Relaxed structures from a DFT study of Ta on Al's site in Al7BN8 (Cm)

They can include metastable forms and reference structures, such as a clean host or a free molecule. Learned potentials proposed many of the starting structures, and made any amorphous part.

A periodic cell (Al104B15N120Ta, charge -3, atomic moments summing to 0.6 μB), relaxed in r2SCAN:
240
Lattice="9.7746 -9.1373 5.2844 -9.7746 -9.1373 -5.2844 4.8652 -9.1373 -10.5552" pbc="T T T"
Al -0.019 -13.713 -13.157
Al 0.047 -19.766 -13.135
N -1.87 -19.728 -13.09
Al -4.827 -16.725 -13.135
Al 0.032 -16.696 -13.111
N -1.856 -17.074 -12.889
Al -2.363 -15.165 -12.44
N 0.774 -21.274 -12.277
N 0.636 -18.243 -12.277
N -4.238 -15.21 -12.291
N 0.835 -15.201 -12.283
B -2.45 -18.355 -12.238
N 2.985 -15.221 -10.675
N -1.93 -12.128 -10.657
N 3.128 -24.363 -10.615
N 2.966 -21.265 -10.633
N -1.935 -18.333 -10.645
Al -0.034 -18.268 -10.562
Al -4.893 -15.219 -10.586
N -1.772 -15.213 -10.627
Al -0.033 -12.177 -10.565
Al 0.113 -21.305 -10.531
N 3.121 -18.248 -10.534
Al 0.097 -15.214 -10.549
N 3.12 -12.194 -10.534
Al 2.504 -22.873 -9.696
N 0.594 -16.763 -9.651
N -4.295 -16.728 -9.676
Al -2.409 -16.715 -9.725
N -4.296 -13.714 -9.671
Al -2.41 -13.723 -9.715
N 5.484 -25.903 -9.639
N 5.481 -22.801 -9.644
N 0.593 -19.755 -9.631
N 5.487 -19.806 -9.643
Al 2.477 -19.737 -9.636
Al 2.473 -16.764 -9.649
N 5.502 -16.72 -9.642
N 0.6 -13.676 -9.644
Al 2.477 -13.679 -9.647
N 5.501 -13.728 -9.642
N 0.595 -10.69 -9.63
Al 2.476 -10.708 -9.634
N 5.493 -10.639 -9.644
Al 4.956 -22.834 -7.87
Al 0.056 -19.795 -7.857
Al 4.943 -19.759 -7.867
Al 9.816 -19.817 -7.853
Al 0.044 -16.724 -7.87
Al 4.948 -16.747 -7.866
N -1.868 -16.642 -7.895
N -1.866 -13.803 -7.89
Al -4.824 -13.687 -7.891
Al 0.046 -13.72 -7.867
Al 4.949 -13.698 -7.865
Al -4.829 -10.67 -7.868
Al 0.057 -10.651 -7.857
Al 4.945 -10.684 -7.865
N 3.027 -22.967 -7.821
N 7.904 -19.85 -7.804
N 3.023 -19.647 -7.8
N 3.028 -16.862 -7.812
N 7.932 -16.606 -7.799
N 7.933 -13.842 -7.8
N 3.031 -13.583 -7.809
N -6.743 -10.791 -7.83
N 3.026 -10.797 -7.798
N -1.857 -10.527 -7.787
N 3.027 -7.485 -7.818
N 7.872 -22.499 -7.709
N -4.105 -15.225 -7.08
B -2.444 -15.224 -7.091
N 0.654 -21.313 -7.006
Al 2.496 -21.314 -7.006
N 5.662 -21.273 -7.013
N 10.404 -21.338 -6.995
B 7.328 -21.248 -6.989
N 0.805 -18.263 -7.024
B 2.443 -18.27 -7.006
N 10.552 -18.31 -6.993
N 5.535 -18.25 -6.997
Al 7.382 -18.236 -6.98
N 0.63 -15.223 -6.985
Al 2.467 -15.224 -6.989
N 5.707 -15.222 -7.021
B 7.356 -15.226 -7.014
N 10.458 -15.225 -7.008
B -7.319 -12.183 -7.019
N -4.236 -12.182 -7.009
Al -2.391 -12.208 -6.979
N 0.808 -12.181 -7.022
B 2.444 -12.176 -7.002
N 5.538 -12.192 -6.996
Al 7.385 -12.213 -6.977
N 5.667 -9.164 -7.009
N -4.057 -9.134 -7.041
B -2.433 -9.146 -7.007
N 0.65 -9.134 -7
Al 2.492 -9.136 -6.997
N -1.959 -15.227 -5.64
N 2.978 -18.273 -5.423
N 7.883 -15.224 -5.405
N -6.777 -12.2 -5.422
N 2.978 -12.173 -5.422
N -1.923 -9.14 -5.401
N 2.972 -6.088 -5.416
N 3.114 -21.314 -5.272
Al 4.993 -21.298 -5.269
Al 0.099 -18.261 -5.266
Al 4.875 -18.259 -5.282
N 12.748 -18.317 -5.345
N 3.134 -15.224 -5.278
Al 5.007 -15.223 -5.267
Al 9.795 -15.224 -5.303
Al -4.866 -12.203 -5.279
Al 0.1 -12.185 -5.265
Al 4.874 -12.189 -5.281
N -6.6 -9.202 -5.327
Al -4.73 -9.174 -5.292
Al -0.021 -9.138 -5.283
N 3.114 -9.142 -5.263
Al 4.991 -9.15 -5.26
Al 0.111 -6.089 -5.267
N 8.007 -18.26 -5.244
Al 9.886 -18.28 -5.249
Al -0.096 -15.225 -5.238
N -1.768 -12.23 -5.245
N 8.007 -12.188 -5.241
N 0.603 -19.814 -4.37
Al 2.481 -19.821 -4.385
N 5.48 -19.756 -4.357
N 5.508 -16.763 -4.366
Al 7.386 -16.765 -4.367
N 0.617 -16.738 -4.384
Al 2.477 -16.719 -4.398
N 10.389 -16.724 -4.365
Al 12.276 -16.711 -4.411
N -4.256 -13.69 -4.367
N 0.613 -13.71 -4.386
Al 2.471 -13.727 -4.404
N 5.509 -13.683 -4.366
Al 7.387 -13.685 -4.365
N 10.388 -13.726 -4.366
Al -7.269 -10.654 -4.389
N -4.265 -10.697 -4.358
Al -2.384 -10.727 -4.355
N 0.6 -10.632 -4.367
Al 2.48 -10.635 -4.366
N -4.332 -7.609 -4.377
Al -2.421 -7.586 -4.37
N 0.603 -7.635 -4.371
Al 2.486 -7.644 -4.382
N 0.602 -4.539 -4.372
Al 2.486 -4.534 -4.385
Al 7.364 -19.745 -4.346
Al -2.328 -16.631 -4.29
Al -2.327 -13.822 -4.29
N 5.475 -10.694 -4.349
Al 7.359 -10.712 -4.333
Ta -7.084 -7.457 -4.253
Al 9.851 -16.758 -2.589
Al -0.024 -16.705 -2.621
Al 4.957 -16.73 -2.588
N 3.053 -16.648 -2.587
N 3.049 -13.801 -2.603
Al -4.763 -13.707 -2.586
Al -0.026 -13.737 -2.62
Al 4.955 -13.714 -2.589
Al 9.851 -13.69 -2.59
Al 0.065 -10.677 -2.58
Al 4.942 -10.648 -2.57
Al 0.07 -7.601 -2.59
Al 4.952 -7.626 -2.608
Al 0.08 -4.575 -2.587
N 7.935 -16.868 -2.523
N 7.935 -13.58 -2.521
N 7.914 -10.784 -2.498
N -1.843 -10.702 -2.523
N 3.027 -10.542 -2.517
N 3.035 -7.74 -2.544
N -1.85 -7.466 -2.534
N -1.829 -4.704 -2.523
N 3.032 -4.443 -2.545
N -1.904 -13.353 -2.419
Al -2.298 -15.225 -1.909
N 0.846 -15.221 -1.758
B 2.46 -15.202 -1.811
Al 2.48 -18.266 -1.747
N 0.646 -18.248 -1.741
N 5.559 -15.222 -1.718
Al 7.392 -15.223 -1.707
N 10.587 -15.224 -1.738
B 12.226 -15.221 -1.731
N 0.644 -12.202 -1.737
Al 2.482 -12.217 -1.696
N 5.705 -12.18 -1.734
B 7.339 -12.164 -1.705
B -2.433 -12.12 -1.695
Al -2.391 -9.1 -1.706
N 0.824 -9.132 -1.744
B 2.455 -9.144 -1.724
N 5.538 -9.129 -1.725
Al 7.381 -9.1 -1.696
B -2.418 -6.072 -1.728
N 0.669 -6.091 -1.725
Al 2.515 -6.094 -1.714
Al -2.398 -3.076 -1.708
N 0.829 -3.042 -1.745
N 3.036 -15.14 -0.368
N 7.872 -12.166 -0.123
N 2.992 -9.139 -0.133
Al 0.006 -18.277 -0.018
Al 0.136 -15.2 -0.006
Al 4.893 -15.171 0.017
N 8.004 -15.228 0.031
Al 0.004 -12.175 -0.012
N 3.127 -12.217 0.039
Al 5 -12.171 0.023
Al 9.764 -12.17 -0.005
Al 0.135 -9.128 0.014
Al 4.903 -9.12 0.005
N 8.005 -9.083 0.039
Al 0.015 -6.088 -0.004
N 3.156 -6.096 0.007
Al 5.057 -6.092 0.002
Al 0.133 -3.047 0.011
N 5.529 -13.693 0.926
Al 7.391 -13.716 0.921
Al 2.505 -10.704 0.908
N 5.499 -10.627 0.92
Al 7.382 -10.591 0.92
Al 2.526 -7.583 0.908
N 5.518 -7.631 0.918
Al 2.526 -4.61 0.908
Al 2.531 -13.771 0.999
Al 9.834 -10.638 2.697
Al 5.009 -7.605 2.698
N 7.929 -10.61 2.757
N 7.874 -7.958 2.865
B 7.342 -9.191 3.583

A periodic cell (Al104B15N120Ta, charge -1, atomic moments summing to 0.6 μB), relaxed in r2SCAN:
240
Lattice="9.7746 -9.1373 5.2844 -9.7746 -9.1373 -5.2844 4.8652 -9.1373 -10.5552" pbc="T T T"
Al 0.057 -22.847 -13.138
Al 0.051 -19.778 -13.134
N -1.863 -19.727 -13.078
Al -4.822 -16.718 -13.112
Al 0.045 -16.701 -13.1
Al -0.013 -13.701 -13.148
N -1.845 -17.06 -12.867
Al -2.358 -15.158 -12.412
N 0.806 -21.314 -12.293
N 0.642 -18.261 -12.276
N -4.231 -15.205 -12.268
N 0.831 -15.197 -12.275
B -2.45 -18.339 -12.215
N 2.97 -21.311 -10.683
N 2.973 -15.216 -10.675
N -1.932 -18.325 -10.619
Al -0.032 -18.275 -10.559
Al -4.889 -15.214 -10.565
N -1.772 -15.208 -10.593
Al -0.03 -12.163 -10.563
N -1.926 -12.126 -10.63
N 3.13 -24.357 -10.542
Al 0.115 -21.316 -10.535
N 3.121 -18.263 -10.54
Al 0.096 -15.21 -10.541
N 3.121 -12.171 -10.541
Al 2.484 -19.757 -9.653
Al 2.472 -16.773 -9.658
Al -2.402 -16.705 -9.687
Al -2.403 -13.722 -9.678
Al 2.475 -13.66 -9.654
Al 2.483 -10.678 -9.653
N 5.48 -25.898 -9.623
Al 2.496 -22.867 -9.645
N 5.484 -22.798 -9.629
N 0.604 -19.768 -9.639
N 5.479 -19.808 -9.632
N 0.589 -16.766 -9.648
N -4.286 -16.719 -9.646
N 5.485 -16.716 -9.637
N -4.287 -13.713 -9.642
N 0.595 -13.664 -9.642
N 5.484 -13.722 -9.638
N 0.605 -10.667 -9.64
N 5.485 -10.629 -9.634
Al 0.062 -19.805 -7.863
Al 4.941 -19.761 -7.854
Al 9.82 -19.796 -7.852
Al 0.052 -16.73 -7.872
Al 4.938 -16.747 -7.863
Al 9.83 -16.731 -7.854
Al -4.821 -13.684 -7.868
Al 0.053 -13.704 -7.869
Al 4.939 -13.687 -7.862
Al -4.83 -10.66 -7.866
Al 4.941 -10.67 -7.853
Al 0.063 -10.633 -7.865
N 3.032 -22.96 -7.797
Al 4.964 -22.83 -7.849
N 7.911 -19.841 -7.789
N 3.021 -19.657 -7.807
N 3.02 -16.865 -7.816
N -1.864 -16.613 -7.82
N 7.912 -16.601 -7.797
N -1.863 -13.822 -7.814
N 7.913 -13.838 -7.799
N 3.023 -13.569 -7.812
N -6.744 -10.791 -7.824
N 3.024 -10.776 -7.807
N -1.854 -10.512 -7.793
N 3.031 -7.483 -7.795
N 7.88 -22.498 -7.687
N 0.655 -21.312 -6.996
Al 2.497 -21.312 -6.987
N 5.672 -21.27 -6.996
B 7.332 -21.25 -6.969
N 10.409 -21.314 -6.995
N 0.804 -18.264 -7.026
B 2.439 -18.27 -7.012
N 10.584 -18.261 -7.008
N 5.527 -18.246 -6.991
Al 7.369 -18.234 -6.973
N -4.075 -15.22 -7.024
B -2.444 -15.22 -7.016
N 0.642 -15.218 -7.008
Al 2.482 -15.219 -7.004
N 5.695 -15.217 -7.02
B 7.333 -15.221 -7.006
N 10.422 -15.22 -6.99
B -7.322 -12.181 -7.012
N -4.237 -12.171 -7.001
Al -2.396 -12.171 -6.995
N 0.806 -12.17 -7.025
B 2.44 -12.167 -7.009
N 5.529 -12.184 -6.992
Al 7.372 -12.205 -6.973
N 5.676 -9.155 -6.992
N -4.061 -9.126 -7.035
B -2.436 -9.126 -7.007
N 0.649 -9.127 -6.991
Al 2.493 -9.131 -6.979
N 2.966 -18.269 -5.422
N 12.751 -18.262 -5.397
N -1.918 -15.221 -5.41
N 7.863 -15.219 -5.397
N -6.793 -12.193 -5.412
N 2.965 -12.168 -5.421
N -1.923 -9.123 -5.395
N 2.976 -6.084 -5.398
N 3.121 -21.312 -5.258
Al 5.001 -21.298 -5.252
Al 0.114 -18.266 -5.269
Al 4.867 -18.255 -5.278
Al 9.888 -18.259 -5.252
Al -0.021 -15.22 -5.292
N 3.123 -15.219 -5.283
Al 5.002 -15.218 -5.264
Al 9.763 -15.219 -5.273
Al -4.896 -12.182 -5.284
N -1.76 -12.174 -5.267
Al 0.115 -12.17 -5.268
Al 4.865 -12.181 -5.278
N -6.601 -9.201 -5.317
Al -4.734 -9.166 -5.285
Al -0.018 -9.125 -5.276
Al 0.113 -6.084 -5.254
N 8.011 -18.247 -5.245
N 8.01 -12.191 -5.245
N 3.12 -9.134 -5.248
Al 4.997 -9.139 -5.242
N 0.605 -19.81 -4.363
Al 2.485 -19.821 -4.379
N 5.48 -19.746 -4.352
Al -2.398 -16.777 -4.375
N 5.494 -16.758 -4.36
Al 7.373 -16.763 -4.359
N 0.6 -16.717 -4.376
Al 2.482 -16.716 -4.402
N 10.386 -16.714 -4.351
Al 12.269 -16.708 -4.36
N -4.278 -13.678 -4.364
Al -2.396 -13.666 -4.376
N 0.596 -13.721 -4.378
Al 2.477 -13.721 -4.407
N 5.494 -13.676 -4.361
Al 7.373 -13.677 -4.358
N 10.384 -13.725 -4.352
N -4.267 -10.694 -4.357
Al -2.39 -10.689 -4.364
Al -7.276 -10.645 -4.374
N 0.6 -10.627 -4.36
Al 2.483 -10.625 -4.36
N -4.341 -7.604 -4.369
Al -2.428 -7.574 -4.365
N 0.607 -7.63 -4.358
Al 2.49 -7.637 -4.367
N 0.607 -4.535 -4.36
Al 2.491 -4.531 -4.371
Al 7.364 -19.732 -4.347
N 5.475 -10.693 -4.344
Al 7.359 -10.716 -4.333
Ta -7.082 -7.458 -4.233
Al 0.068 -16.751 -2.593
Al 9.844 -16.751 -2.574
Al 4.949 -16.724 -2.582
N 3.035 -16.644 -2.585
N 3.03 -13.8 -2.6
Al 0.065 -13.681 -2.594
Al 4.947 -13.71 -2.584
Al 9.843 -13.686 -2.575
Al 0.073 -10.667 -2.577
Al 4.942 -10.648 -2.568
Al 0.063 -7.596 -2.583
Al 4.956 -7.619 -2.585
Al 0.074 -4.571 -2.579
N -1.848 -16.869 -2.533
N 7.927 -16.862 -2.515
N -1.851 -13.57 -2.532
N 7.925 -13.576 -2.514
N -1.844 -10.777 -2.524
N 7.918 -10.79 -2.504
N 3.027 -10.537 -2.51
N 3.038 -7.735 -2.524
N -1.856 -7.48 -2.53
N -1.833 -4.68 -2.519
N 3.035 -4.442 -2.525
N 0.805 -15.216 -1.769
B 2.46 -15.198 -1.813
N 0.658 -18.262 -1.723
Al 2.497 -18.275 -1.735
Al -2.376 -15.22 -1.71
N 5.545 -15.217 -1.71
Al 7.38 -15.217 -1.696
N 10.587 -15.219 -1.726
B 12.224 -15.216 -1.709
B -2.429 -12.175 -1.72
N 0.657 -12.179 -1.719
Al 2.499 -12.203 -1.681
N 5.7 -12.178 -1.728
B 7.336 -12.175 -1.705
Al -2.388 -9.129 -1.708
N 0.818 -9.129 -1.74
B 2.451 -9.139 -1.716
N 5.538 -9.13 -1.716
Al 7.378 -9.127 -1.711
B -2.428 -6.066 -1.713
N 0.659 -6.086 -1.718
Al 2.5 -6.09 -1.707
Al -2.396 -3.038 -1.71
N 0.822 -3.036 -1.741
N 3.014 -15.143 -0.372
N 7.873 -12.173 -0.116
N 2.977 -9.139 -0.122
Al 0.014 -18.267 -0.002
Al 0.148 -15.196 0.02
Al 4.878 -15.166 0.027
N 8.005 -15.223 0.037
Al 0.014 -12.176 0.006
Al 4.996 -12.171 0.032
Al 9.767 -12.173 0.003
Al 0.134 -9.129 0.02
Al 4.874 -9.131 0.001
N 8.013 -9.128 0.017
Al 0.001 -6.083 0
N 3.136 -6.092 0.02
Al 5.012 -6.086 0.018
Al 0.131 -3.037 0.017
N 3.126 -12.216 0.054
N 5.524 -13.689 0.932
Al 7.385 -13.719 0.926
Al 2.498 -10.707 0.928
N 5.498 -10.62 0.922
Al 7.376 -10.62 0.912
Al 2.5 -7.583 0.913
N 5.495 -7.632 0.92
Al 2.499 -4.601 0.911
Al 2.538 -13.778 1.019
Al 9.842 -10.639 2.7
N 7.928 -10.525 2.756
B 7.346 -9.126 3.559

A periodic cell (Al104B15N120Ta, charge +1, atomic moments summing to 0.6 μB), relaxed in r2SCAN:
240
Lattice="9.7746 -9.1373 5.2844 -9.7746 -9.1373 -5.2844 4.8652 -9.1373 -10.5552" pbc="T T T"
Al 0.06 -22.857 -13.137
Al 0.065 -19.794 -13.128
N -1.858 -19.685 -13.073
Al -4.848 -16.736 -13.09
Al 0.096 -16.748 -13.092
Al 0.058 -13.683 -13.133
N -1.846 -16.949 -12.932
N 0.811 -21.325 -12.289
N 0.649 -18.281 -12.264
N -4.223 -15.223 -12.274
N 0.809 -15.212 -12.282
B -2.449 -18.323 -12.213
Al -2.381 -15.193 -12.237
N 2.973 -21.324 -10.676
N 2.967 -15.223 -10.677
N -1.916 -12.175 -10.676
N -1.921 -18.303 -10.645
Al -4.896 -15.223 -10.552
Al -0.017 -12.175 -10.556
N 3.126 -24.366 -10.536
Al 0.118 -21.323 -10.532
Al -0.017 -18.284 -10.544
N 3.126 -18.273 -10.532
N -1.756 -15.223 -10.518
Al 0.121 -15.221 -10.52
N 3.129 -12.172 -10.533
N 5.495 -25.882 -9.619
Al 2.48 -22.873 -9.643
N 5.505 -22.812 -9.634
N 0.608 -19.778 -9.633
Al 2.488 -19.766 -9.644
N 5.489 -19.819 -9.635
N 0.601 -16.778 -9.639
Al 2.484 -16.783 -9.645
N -4.28 -16.725 -9.641
Al -2.399 -16.723 -9.638
N 5.486 -16.721 -9.637
N -4.278 -13.726 -9.64
Al -2.398 -13.728 -9.636
N 0.606 -13.67 -9.636
Al 2.486 -13.665 -9.646
N 5.489 -13.725 -9.636
N 0.603 -10.677 -9.638
Al 2.478 -10.687 -9.644
N 5.5 -10.619 -9.633
Al 4.954 -22.847 -7.854
Al 0.068 -19.811 -7.856
Al 4.949 -19.78 -7.858
Al 9.833 -19.801 -7.851
Al 4.948 -16.761 -7.86
Al 0.066 -16.74 -7.859
Al 9.831 -16.738 -7.854
Al -4.817 -13.693 -7.862
Al 0.068 -13.713 -7.858
Al 4.948 -13.694 -7.858
Al -4.812 -10.676 -7.876
Al 0.065 -10.644 -7.861
N 3.037 -22.97 -7.802
N 7.918 -22.689 -7.781
N 7.915 -19.913 -7.797
N 3.033 -19.673 -7.802
N 3.031 -16.876 -7.804
N -1.851 -16.625 -7.799
N 7.915 -16.623 -7.8
N -1.85 -13.827 -7.798
N 7.917 -13.834 -7.799
N 3.032 -13.575 -7.804
N -6.73 -10.79 -7.818
N 3.032 -10.778 -7.805
Al 4.945 -10.675 -7.85
N -1.85 -10.529 -7.803
N 3.03 -7.492 -7.801
N 0.656 -21.321 -6.992
Al 2.496 -21.32 -6.985
N 5.701 -21.313 -7.013
B 7.33 -21.299 -6.986
N 10.422 -21.311 -6.986
N 0.817 -18.275 -7.019
B 2.448 -18.275 -7.005
N 5.538 -18.27 -6.997
Al 7.377 -18.267 -6.981
N 10.587 -18.268 -7.008
N -4.067 -15.226 -7.02
B -2.436 -15.228 -6.999
N 0.654 -15.226 -7
Al 2.494 -15.227 -6.993
N 5.702 -15.227 -7.019
B 7.331 -15.23 -6.999
N 10.421 -15.229 -6.988
B -7.317 -12.19 -7.011
N -4.228 -12.179 -6.999
Al -2.386 -12.18 -6.986
N 0.817 -12.177 -7.021
B 2.447 -12.178 -7.003
N 5.538 -12.184 -6.994
Al 7.379 -12.2 -6.972
N -4.058 -9.133 -7.046
B -2.43 -9.133 -7.02
N 0.645 -9.133 -6.99
Al 2.484 -9.141 -6.978
N 5.693 -9.146 -6.998
N 2.977 -18.276 -5.408
N 12.749 -18.264 -5.388
N -1.908 -15.228 -5.402
N 7.859 -15.228 -5.399
N -6.783 -12.191 -5.409
N 2.973 -12.173 -5.411
N -1.936 -9.131 -5.397
N 2.978 -6.09 -5.402
N 3.133 -21.324 -5.26
Al 5.009 -21.317 -5.258
Al 0.126 -18.273 -5.263
Al 4.877 -18.271 -5.283
N 8.015 -18.27 -5.255
Al 9.889 -18.269 -5.254
Al -0.01 -15.227 -5.286
N 3.133 -15.224 -5.269
Al 5.01 -15.225 -5.265
Al 9.756 -15.227 -5.274
Al -4.882 -12.193 -5.283
N -1.749 -12.184 -5.261
Al 0.126 -12.178 -5.265
Al 4.873 -12.183 -5.279
N -6.561 -9.194 -5.303
Al -4.664 -9.172 -5.286
Al -0.021 -9.131 -5.275
N 3.125 -9.133 -5.255
Al 0.115 -6.088 -5.256
N 8.016 -12.187 -5.248
Al 5 -9.143 -5.238
N 0.614 -19.818 -4.358
Al 2.494 -19.831 -4.382
N 5.495 -19.768 -4.364
Al 7.376 -19.758 -4.365
Al -2.391 -16.782 -4.371
N 5.496 -16.773 -4.366
Al 7.377 -16.78 -4.369
N 0.613 -16.724 -4.367
Al 2.493 -16.718 -4.393
N 10.376 -16.723 -4.352
Al 12.248 -16.714 -4.36
N -4.27 -13.684 -4.361
Al -2.39 -13.675 -4.372
N 0.609 -13.728 -4.371
Al 2.488 -13.727 -4.396
N 5.497 -13.68 -4.364
Al 7.377 -13.678 -4.364
N 10.378 -13.734 -4.351
Al -7.266 -10.676 -4.361
N -4.259 -10.701 -4.351
Al -2.376 -10.705 -4.357
N 5.489 -10.692 -4.351
N 0.602 -10.629 -4.361
Al 2.486 -10.624 -4.368
N -4.339 -7.591 -4.36
Al -2.403 -7.574 -4.362
N 0.601 -7.635 -4.359
Al 2.485 -7.643 -4.366
N 0.606 -4.542 -4.358
Al 2.49 -4.536 -4.368
Al 7.37 -10.71 -4.34
Ta -7.157 -7.582 -4.325
Al 0.072 -16.758 -2.594
Al 9.84 -16.759 -2.574
Al 4.961 -16.732 -2.595
N 3.035 -13.817 -2.564
Al 0.067 -13.681 -2.598
Al 4.957 -13.709 -2.591
Al 9.84 -13.692 -2.573
Al 0.078 -10.668 -2.578
Al 4.952 -10.646 -2.575
Al 0.067 -7.599 -2.58
Al 4.956 -7.623 -2.577
Al 0.075 -4.576 -2.578
N -1.84 -16.875 -2.524
N 7.924 -16.873 -2.521
N 3.039 -16.624 -2.546
N -1.844 -13.579 -2.525
N 7.924 -13.578 -2.517
N -1.839 -10.787 -2.518
N 7.924 -10.79 -2.507
N 3.036 -10.529 -2.525
N 3.038 -7.736 -2.525
N -1.862 -7.486 -2.524
N -1.843 -4.687 -2.518
N 3.038 -4.441 -2.523
Al 2.509 -18.285 -1.757
N 0.819 -15.219 -1.76
B 2.451 -15.194 -1.802
N 0.674 -18.263 -1.71
Al -2.382 -15.227 -1.711
N 5.546 -15.223 -1.723
Al 7.389 -15.223 -1.708
N 10.589 -15.226 -1.727
B 12.219 -15.222 -1.709
B -2.425 -12.187 -1.718
N 0.664 -12.183 -1.718
Al 2.503 -12.177 -1.712
N 5.707 -12.182 -1.735
B 7.34 -12.179 -1.713
Al -2.374 -9.144 -1.698
N 0.821 -9.132 -1.738
B 2.454 -9.131 -1.722
N 5.544 -9.135 -1.714
Al 7.385 -9.136 -1.697
B -2.424 -6.078 -1.712
N 0.657 -6.089 -1.717
Al 2.5 -6.092 -1.705
Al -2.378 -3.036 -1.703
N 0.829 -3.039 -1.737
N 2.994 -15.151 -0.255
N 7.868 -12.178 -0.114
N 2.984 -9.131 -0.125
Al 0.119 -15.182 -0.006
Al 4.915 -15.184 -0.007
N 8.003 -15.225 0.029
Al 0.007 -12.174 -0.001
N 3.148 -12.167 0.015
Al 5.025 -12.165 0.021
Al 9.768 -12.179 0.007
Al 0.138 -9.133 0.022
Al 4.884 -9.131 0.003
N 8.025 -9.134 0.027
Al 0.002 -6.087 0.001
N 3.142 -6.093 0.019
Al 5.019 -6.093 0.023
Al 0.138 -3.042 0.02
N 5.506 -13.712 0.929
Al 7.391 -13.723 0.922
Al 2.522 -13.639 0.928
Al 2.504 -10.679 0.911
N 5.506 -10.625 0.927
Al 7.387 -10.62 0.919
Al 2.502 -7.58 0.911
N 5.504 -7.638 0.924
Al 2.504 -4.61 0.913
Al 9.852 -10.645 2.702
N 7.938 -10.526 2.765
B 7.348 -9.13 3.559
Al 9.767 -9.148 5.275

A periodic cell (Al41B6N48Ta, charge -2), relaxed in r2SCAN:
96
Lattice="9.7657 0 0.0055 4.8829 -9.1373 0.0027 -0.0177 0 -10.5579" pbc="T T T"
Al 9.764 -6.077 -10.51
N 12.899 -6.134 -10.503
Al 4.923 -3.05 -10.532
N 8.026 -3.048 -10.494
Al 9.898 -3.045 -10.513
Al 9.659 -0.009 -10.429
Al 12.334 -7.696 -9.551
N 5.524 -7.565 -9.635
Ta 7.473 -7.561 -9.55
N 10.373 -7.613 -9.623
Al 2.5 -4.626 -9.614
Al 7.447 -4.61 -9.563
N 10.388 -4.582 -9.612
N 5.526 -4.548 -9.621
N 5.536 -1.559 -9.619
Al 2.53 -1.53 -9.626
Al 7.442 -1.495 -9.571
N 10.437 -1.519 -9.635
Al 4.824 -7.7 -7.858
Al 9.756 -1.448 -7.875
Al 9.864 -7.579 -7.819
N 3.034 -4.646 -7.778
Al 4.959 -4.601 -7.839
Al 9.789 -4.527 -7.835
Al 4.993 -1.518 -7.837
N 3.073 -1.432 -7.784
N 12.718 -7.289 -7.675
N 7.893 -4.349 -7.691
N 7.86 -1.769 -7.698
N 7.949 -7.899 -7.588
Al 12.332 -9.119 -7.095
Al 7.419 -6.094 -7.062
N 10.46 -9.125 -6.993
N 5.542 -6.148 -7.018
N 10.558 -6.024 -6.972
B 12.202 -6.017 -6.954
N 5.67 -3.067 -6.983
B 7.34 -3.057 -6.959
Al 2.479 -3.029 -6.971
N 10.405 -2.995 -6.99
N 0.869 -0.018 -6.964
B 2.473 -0.063 -6.925
N 12.904 -9.129 -5.287
Al 4.891 -6.103 -5.293
N 7.998 -6.091 -5.269
N 12.753 -6.047 -5.349
Al 4.991 -3.05 -5.253
N 7.862 -3.046 -5.344
Al 9.755 -3.029 -5.268
N 3.007 -0.054 -5.333
Al 4.905 -0.002 -5.285
Al 9.867 -6.07 -5.242
N 3.114 -3.048 -5.229
Al 0.126 -0.009 -5.247
Al 7.382 -7.601 -4.397
N 10.384 -7.624 -4.367
Al 12.267 -7.631 -4.402
N 5.489 -4.598 -4.359
Al 7.37 -4.593 -4.386
N 5.5 -1.505 -4.358
Al 7.384 -1.488 -4.389
N 5.503 -7.599 -4.349
Al 2.49 -4.534 -4.335
N 10.378 -4.531 -4.335
Al 2.491 -1.569 -4.329
N 10.381 -1.543 -4.314
N 12.809 -7.734 -2.567
Al 4.956 -7.638 -2.57
Al 9.838 -7.602 -2.591
N 7.921 -7.514 -2.564
N 7.92 -4.683 -2.565
Al 4.957 -4.554 -2.584
Al 9.838 -4.582 -2.562
Al 4.96 -1.543 -2.585
N 7.928 -1.413 -2.555
N 3.043 -4.448 -2.491
N 3.042 -1.67 -2.496
Al 9.839 -1.502 -2.537
N 5.697 -6.084 -1.763
B 7.35 -6.07 -1.802
N 5.703 -0.004 -1.797
B 7.348 -0.017 -1.79
N 10.433 -6.1 -1.698
Al 12.275 -6.125 -1.68
B 2.475 -3.066 -1.694
N 10.599 -3.053 -1.713
N 5.56 -3.048 -1.711
Al 7.406 -3.047 -1.678
Al 2.5 -0.009 -1.706
N 5.539 -9.128 -1.641
N 7.885 -6.023 -0.337
N 7.81 -0.015 -0.294
N 3.029 -3.076 -0.107
Al 5.02 -6.044 0.002
N 3.265 -0.052 -0.011
Al 5.153 -0.029 -0.004
